Relaxed structures: Ca3Zn

Films of Ca3Zn with (100) faces were cut to different thicknesses. Each has the bulk's composition, and bare surfaces. The in-plane lattice was held at the bulk's, and all atoms relaxed.

Ca3Zn (Pnma), relaxed in PBEsol:
{"group": "Pnma", "cell": {"a": 7.858, "b": 9.919, "c": 6.735}, "sites": [["Ca", "4c", 0.0318, 0.25, 0.1335], ["Ca", "8d", 0.1779, 0.0611, 0.6581], ["Zn", "4c", 0.1191, 0.75, 0.4458]]}

The (100) surface of Ca3Zn (Pnma), 3.9 Å film, relaxed in r2SCAN:
8
Lattice="10.1535 0 0 0 6.8597 0 0 0 15.795" pbc="T T F"
Ca 0.024 3.43 6.204
Ca 5.053 3.43 6.204
Ca 2.538 0 7.904
Ca 7.615 0 7.891
Zn 2.538 3.43 7.921
Zn 7.615 3.43 7.873
Ca 5.101 3.43 9.591
Ca 10.129 3.43 9.591

The (100) surface of Ca3Zn (Pnma), 3.9 Å film, relaxed in PBEsol:
8
Lattice="9.9193 0 0 0 6.7348 0 0 0 15.795" pbc="T T F"
Ca 0.015 3.367 6.218
Ca 4.945 3.367 6.218
Ca 2.48 0 7.902
Ca 7.439 0 7.893
Zn 2.48 3.368 7.913
Zn 7.439 3.367 7.882
Ca 4.974 3.368 9.577
Ca 9.904 3.368 9.577

The (100) surface of Ca3Zn (Pnma), 7.9 Å film, relaxed in r2SCAN:
16
Lattice="10.1535 0 0 0 6.8597 0 0 0 19.7235" pbc="T T F"
Ca 0 3.859 6.768
Ca 5.077 3.859 6.768
Ca 7.615 0.184 7.676
Ca 2.538 0.673 7.676
Zn 2.538 3.674 8.737
Zn 7.615 4.043 8.737
Ca 5.275 2.144 9.862
Ca 9.955 2.144 9.862
Ca 0.199 5.573 9.862
Ca 4.878 5.573 9.862
Zn 7.615 0.244 10.986
Zn 2.538 0.613 10.986
Ca 2.538 3.614 12.047
Ca 7.615 4.103 12.047
Ca 0 0.429 12.956
Ca 5.077 0.429 12.956

The (100) surface of Ca3Zn (Pnma), 7.9 Å film, relaxed in PBEsol:
16
Lattice="9.9193 0 0 0 6.7348 0 0 0 19.7235" pbc="T T F"
Ca 0 3.788 6.791
Ca 4.96 3.788 6.791
Ca 7.439 0.216 7.667
Ca 2.48 0.625 7.667
Zn 2.48 3.584 8.767
Zn 7.439 3.993 8.767
Ca 5.142 2.105 9.862
Ca 9.737 2.105 9.862
Ca 0.183 5.472 9.862
Ca 4.777 5.472 9.862
Zn 7.439 0.216 10.956
Zn 2.48 0.626 10.956
Ca 2.48 3.584 12.057
Ca 7.439 3.993 12.056
Ca 0 0.421 12.933
Ca 4.96 0.421 12.933

The (100) surface of Ca3Zn (Pnma), 11.8 Å film, relaxed in r2SCAN:
24
Lattice="10.1535 0 0 0 6.8597 0 0 0 23.652" pbc="T T F"
Ca 0.46 4.266 6.565
Ca 4.617 4.266 6.565
Zn 7.615 3.395 7.32
Ca 2.538 0.865 7.65
Ca 7.615 6.414 7.895
Zn 2.538 3.786 8.696
Ca 5.692 2.407 9.497
Ca 9.538 2.407 9.497
Ca 0.607 5.768 10.386
Ca 4.47 5.768 10.386
Zn 7.615 0.324 10.863
Ca 2.538 2.456 11.482
Ca 7.615 4.403 12.17
Zn 2.538 6.535 12.789
Ca 5.683 1.091 13.266
Ca 9.547 1.091 13.266
Ca 0.615 4.453 14.155
Ca 4.462 4.453 14.155
Zn 7.615 3.074 14.956
Ca 2.538 0.446 15.757
Ca 7.615 5.995 16.002
Zn 2.538 3.465 16.332
Ca 5.537 2.594 17.087
Ca 9.693 2.594 17.087

The (100) surface of Ca3Zn (Pnma), 11.8 Å film, relaxed in PBEsol:
24
Lattice="9.9193 0 0 0 6.7348 0 0 0 23.652" pbc="T T F"
Ca 0.445 4.172 6.587
Ca 4.515 4.172 6.587
Zn 7.439 3.254 7.32
Ca 2.48 0.829 7.696
Ca 7.439 6.299 7.917
Zn 2.48 3.733 8.727
Ca 5.548 2.37 9.507
Ca 9.331 2.37 9.507
Ca 0.582 5.684 10.4
Ca 4.378 5.684 10.4
Zn 7.439 0.321 10.869
Ca 2.48 2.434 11.498
Ca 7.439 4.301 12.154
Zn 2.48 6.414 12.783
Ca 5.542 1.051 13.252
Ca 9.337 1.051 13.252
Ca 0.588 4.364 14.145
Ca 4.371 4.364 14.145
Zn 7.439 3.002 14.925
Ca 2.48 0.436 15.735
Ca 7.439 5.905 15.956
Zn 2.48 3.481 16.332
Ca 5.405 2.563 17.065
Ca 9.474 2.563 17.065
